Relaxed structures: P42/mnm NiF2(110) on R-3m CuInO2(01-12)

2 cells of NiF2(110) on 2 of CuInO2(01-12), with [001] along [01-1-1]; the film is strained by +1.0% and −0.4% in the plane and +0.2% along its normal. The learned potential PET-MAD placed the film on the substrate, for up to three pairs of terminations. DFT then relaxed up to 6 Å on each side of the interface, with the rest of the substrate held and the rest of the film rigid, and the same atoms of each slab alone.

The interface (18 Cu, 48 F, 18 In, 24 Ni and 36 O atoms), relaxed in r2SCAN+rVV10:
144
Lattice="0 6.0915 0 -6.5986 0 0 0 0 56" pbc="T T F"
O -3.299 0.641 6.52
O 0 0.641 6.52
In -4.949 1.771 7.121
In -1.65 1.771 7.121
Cu -3.299 5.005 7.117
Cu 0 5.005 7.117
O -6.598 3.211 7.543
O -3.299 3.211 7.543
O -4.949 1.597 9.269
O -1.65 1.597 9.269
In -3.3 2.924 9.732
In 0 2.924 9.732
Cu -4.947 5.954 9.832
Cu -1.647 5.954 9.832
O -4.949 4.205 10.326
O -1.65 4.205 10.326
O -3.299 2.47 11.879
O 0 2.47 11.879
Cu -3.299 0.731 12.452
Cu 0 0.731 12.452
In -4.949 3.776 12.452
In -1.65 3.776 12.452
O -3.299 5.083 13.024
O 0 5.083 13.024
O -4.949 3.364 14.593
O -1.65 3.364 14.593
Cu -4.949 1.624 15.166
Cu -1.65 1.624 15.166
In -3.299 4.67 15.166
In 0 4.67 15.166
O -4.949 5.976 15.738
O -1.65 5.976 15.738
O -3.299 4.257 17.307
O 0 4.257 17.307
Cu -3.299 2.518 17.88
Cu 0 2.518 17.88
In -4.949 5.563 17.88
In -1.65 5.563 17.88
O -3.299 0.778 18.452
O 0 0.778 18.452
O -4.949 5.151 20.021
O -1.65 5.151 20.021
In -3.299 0.365 20.594
In 0 0.365 20.594
Cu -4.949 3.411 20.594
Cu -1.65 3.411 20.594
O -4.949 1.672 21.166
O -1.65 1.672 21.166
O -3.299 6.044 22.735
O 0 6.044 22.735
In -4.949 1.259 23.308
In -1.65 1.259 23.308
Cu -3.299 4.304 23.308
Cu 0 4.304 23.308
O -3.299 2.565 23.88
O 0 2.565 23.88
O -1.632 0.838 25.45
O -4.965 0.837 25.454
In -3.3 2.069 26.041
In -6.591 2.198 26.02
Cu -4.911 5.177 25.97
Cu -1.678 5.177 25.96
O -1.728 3.431 26.506
O -4.859 3.444 26.55
O -6.578 1.92 28.171
Cu -0.076 0.14 28.404
O -3.297 1.773 28.356
In -1.633 3.202 28.655
In -4.936 3.276 28.715
O -0.044 4.495 28.682
Cu -3.183 0.036 29.04
O -3.187 4.317 29.615
F -5.829 0.688 30.662
F -5.664 3.617 30.761
F -1.463 2.295 31.396
F -1.42 5.3 31.642
Ni -2.806 3.847 31.668
Ni -2.692 0.727 31.792
Ni -6.007 2.147 31.938
F -3.961 2.209 31.93
Ni -6.001 5.254 31.862
F -4.009 5.361 32.071
F -6.194 0.653 33.183
F -6.128 3.728 33.161
F -2.6 3.746 33.732
F -2.537 0.729 33.783
F -4.664 2.219 35.048
Ni -5.988 0.7 35.128
Ni -2.661 2.243 35.079
Ni -5.977 3.749 35.116
F -4.662 5.278 35.059
Ni -2.662 5.271 35.069
F -0.678 2.232 35.174
F -0.682 5.266 35.179
F -2.673 0.71 36.389
F -2.673 3.756 36.389
F -5.972 0.71 37.079
F -5.972 3.756 37.079
Ni -2.673 0.71 38.37
Ni -5.972 2.233 38.37
F -3.974 2.233 38.37
F -1.371 2.233 38.37
Ni -2.673 3.756 38.37
Ni -5.972 5.279 38.37
F -3.974 5.279 38.37
F -1.371 5.279 38.37
F -5.972 0.71 39.661
F -5.972 3.756 39.661
F -2.673 0.71 40.352
F -2.673 3.756 40.352
Ni -5.972 0.71 41.643
F -4.67 2.233 41.643
Ni -2.673 2.233 41.643
F -0.675 2.233 41.643
Ni -5.972 3.756 41.643
F -4.67 5.279 41.643
Ni -2.673 5.279 41.643
F -0.675 5.279 41.643
F -2.673 0.71 42.934
F -2.673 3.756 42.934
F -5.972 0.71 43.625
F -5.972 3.756 43.625
Ni -2.674 0.711 44.945
Ni -5.973 2.233 44.869
F -3.981 2.233 44.911
F -1.366 2.233 44.912
Ni -2.674 3.756 44.945
Ni -5.973 5.279 44.869
F -3.981 5.279 44.911
F -1.366 5.279 44.912
F -5.97 0.709 46.16
F -5.97 3.755 46.16
F -2.671 0.71 46.913
F -2.671 3.756 46.913
Ni -5.973 0.711 48.071
Ni -5.973 3.757 48.071
F -4.732 2.233 48.276
Ni -2.674 2.233 48.312
F -0.613 2.232 48.273
F -4.732 5.279 48.276
Ni -2.674 5.279 48.312
F -0.613 5.278 48.273
F -2.671 0.71 49.455
F -2.671 3.756 49.455

The strained slab of P42/mnm NiF2(110) alone (48 F and 24 Ni atoms), relaxed in r2SCAN+rVV10:
72
Lattice="0 6.0915 0 -6.5986 0 0 0 0 32" pbc="T T F"
F -5.978 0.715 6.547
F -5.978 3.759 6.545
Ni -5.981 2.237 7.732
F -3.929 2.236 7.742
F -1.435 2.237 7.741
Ni -5.981 5.282 7.73
F -3.928 5.282 7.742
F -1.435 5.282 7.742
Ni -2.681 0.714 7.876
Ni -2.682 3.759 7.876
F -5.983 0.713 9.101
F -5.984 3.761 9.103
F -2.682 0.714 9.813
F -2.684 3.76 9.813
Ni -5.981 0.714 11.071
F -4.669 2.237 11.095
Ni -2.682 2.237 11.113
F -0.694 2.236 11.096
Ni -5.982 3.76 11.071
F -4.669 5.282 11.092
Ni -2.682 5.282 11.113
F -0.694 5.283 11.094
F -2.682 0.714 12.383
F -2.682 3.76 12.383
F -5.981 0.714 13.074
F -5.981 3.76 13.074
Ni -2.682 0.714 14.365
Ni -5.981 2.237 14.365
F -3.983 2.237 14.365
F -1.38 2.237 14.365
Ni -2.682 3.76 14.365
Ni -5.981 5.283 14.365
F -3.983 5.283 14.365
F -1.38 5.283 14.365
F -5.981 0.714 15.656
F -5.981 3.76 15.656
F -2.682 0.714 16.346
F -2.682 3.76 16.346
Ni -5.981 0.714 17.638
F -4.679 2.237 17.638
Ni -2.682 2.237 17.638
F -0.684 2.237 17.638
Ni -5.981 3.76 17.638
F -4.679 5.283 17.638
Ni -2.682 5.283 17.638
F -0.684 5.283 17.638
F -2.682 0.714 18.929
F -2.682 3.76 18.929
F -5.981 0.714 19.619
F -5.981 3.76 19.619
Ni -2.683 0.715 20.939
Ni -5.982 2.237 20.864
F -3.99 2.237 20.906
F -1.375 2.237 20.907
Ni -2.683 3.76 20.939
Ni -5.982 5.283 20.864
F -3.99 5.283 20.906
F -1.375 5.283 20.907
F -5.979 0.713 22.155
F -5.979 3.759 22.155
F -2.68 0.714 22.908
F -2.68 3.76 22.908
Ni -5.982 0.715 24.066
Ni -5.982 3.761 24.066
F -4.742 2.237 24.27
Ni -2.683 2.237 24.306
F -0.623 2.237 24.267
F -4.742 5.283 24.27
Ni -2.683 5.283 24.306
F -0.623 5.282 24.267
F -2.681 0.714 25.449
F -2.681 3.76 25.449
